Relaxed structures: Pm-3n V3Sn(110) on F-43m BeS(110)

1 cell of V3Sn(110) on 2 of BeS(110), with [001] along [001]; the film is strained by −1.3% and −1.3% in the plane and +1.6% along its normal. The learned potential PET-MAD placed the film on the substrate, for up to three pairs of terminations. DFT then relaxed up to 6 Å on each side of the interface, with the rest of the substrate held and the rest of the film rigid, and the same atoms of each slab alone.

The interface (22 Be, 22 S, 8 Sn and 24 V atoms), relaxed in r2SCAN+rVV10:
76
Lattice="0 4.8647 0 -6.8798 0 0 0 0 44.8" pbc="T T F"
S -5.162 3.59 6.669
S -1.722 3.59 6.669
Be -3.442 4.526 7.16
Be -0.002 4.526 7.16
Be -5.158 2.434 8.419
Be -1.718 2.434 8.419
S -6.878 1.22 8.476
S -3.438 1.22 8.476
S -5.159 3.641 10.175
S -1.72 3.641 10.175
Be -6.879 4.861 10.205
Be -3.439 4.861 10.205
S -3.44 1.216 11.898
S 0 1.216 11.898
Be -5.16 2.432 11.898
Be -1.72 2.432 11.898
Be -3.44 0 13.618
Be 0 0 13.618
S -5.16 3.648 13.618
S -1.72 3.648 13.618
S -3.44 1.216 15.338
S 0 1.216 15.338
Be -5.16 2.432 15.338
Be -1.72 2.432 15.338
Be -3.44 0 17.058
Be 0 0 17.058
S -5.16 3.648 17.058
S -1.72 3.648 17.058
S -3.44 1.216 18.778
S 0 1.216 18.778
Be -5.16 2.432 18.778
Be -1.72 2.432 18.778
S -1.696 3.675 20.447
Be -3.441 4.822 20.441
Be -6.865 0.019 20.53
S -5.167 3.638 20.549
S -3.406 1.23 22.059
Be -1.699 2.432 22.088
S -0.008 1.212 22.291
Be -5.137 2.4 22.282
Be -2.947 0.457 23.851
S -1.751 3.551 23.882
S -4.734 3.224 24.27
Be -0.617 0.633 24.39
V -5.041 0.709 25.061
V -6.791 3.181 25.194
V -2.474 2.104 25.81
V -2.409 4.617 25.976
V -6.761 0.879 26.619
V -5.031 3.378 26.723
Sn -4.192 0.939 27.657
Sn -0.747 3.296 27.692
V -1.605 0.867 28.549
V -3.338 3.365 28.528
V -5.873 2.148 29.44
V -5.904 4.584 29.407
V -3.325 0.952 30.252
V -1.575 3.387 30.273
Sn -0.73 0.952 31.161
Sn -4.172 3.382 31.155
V -5.016 0.95 32.072
V -6.758 3.385 32.074
V -2.456 2.167 32.928
V -2.455 4.599 32.927
V -6.762 0.951 33.791
V -5.021 3.385 33.787
Sn -4.172 0.952 34.66
Sn -0.734 3.383 34.657
V -1.641 0.952 35.633
V -3.265 3.385 35.635
V -5.898 2.167 36.386
V -5.892 4.598 36.384
V -3.377 0.948 37.27
V -1.526 3.378 37.27
Sn -0.718 0.947 38.249
Sn -4.192 3.382 38.249

The strained slab of Pm-3n V3Sn(110) alone (8 Sn and 24 V atoms), relaxed in r2SCAN+rVV10:
32
Lattice="0 4.8647 0 -6.8798 0 0 0 0 26.88" pbc="T T F"
V -4.837 0.894 6.84
V -6.796 3.343 6.846
V -2.385 2.088 7.732
V -2.388 4.559 7.73
V -6.685 0.892 8.137
V -4.978 3.326 8.12
Sn -4.193 0.895 9.406
Sn -0.596 3.325 9.405
V -1.583 0.893 10.269
V -3.201 3.328 10.264
V -5.838 2.105 11.189
V -5.835 4.543 11.188
V -3.263 0.889 11.973
V -1.526 3.322 11.972
Sn -0.674 0.891 12.894
Sn -4.116 3.321 12.888
V -4.961 0.889 13.805
V -6.703 3.324 13.806
V -2.401 2.106 14.661
V -2.399 4.538 14.66
V -6.706 0.889 15.524
V -4.966 3.324 15.52
Sn -4.117 0.891 16.393
Sn -0.679 3.322 16.39
V -1.586 0.891 17.366
V -3.21 3.324 17.368
V -5.842 2.106 18.119
V -5.836 4.537 18.117
V -3.321 0.887 19.003
V -1.471 3.317 19.003
Sn -0.663 0.886 19.982
Sn -4.136 3.321 19.982
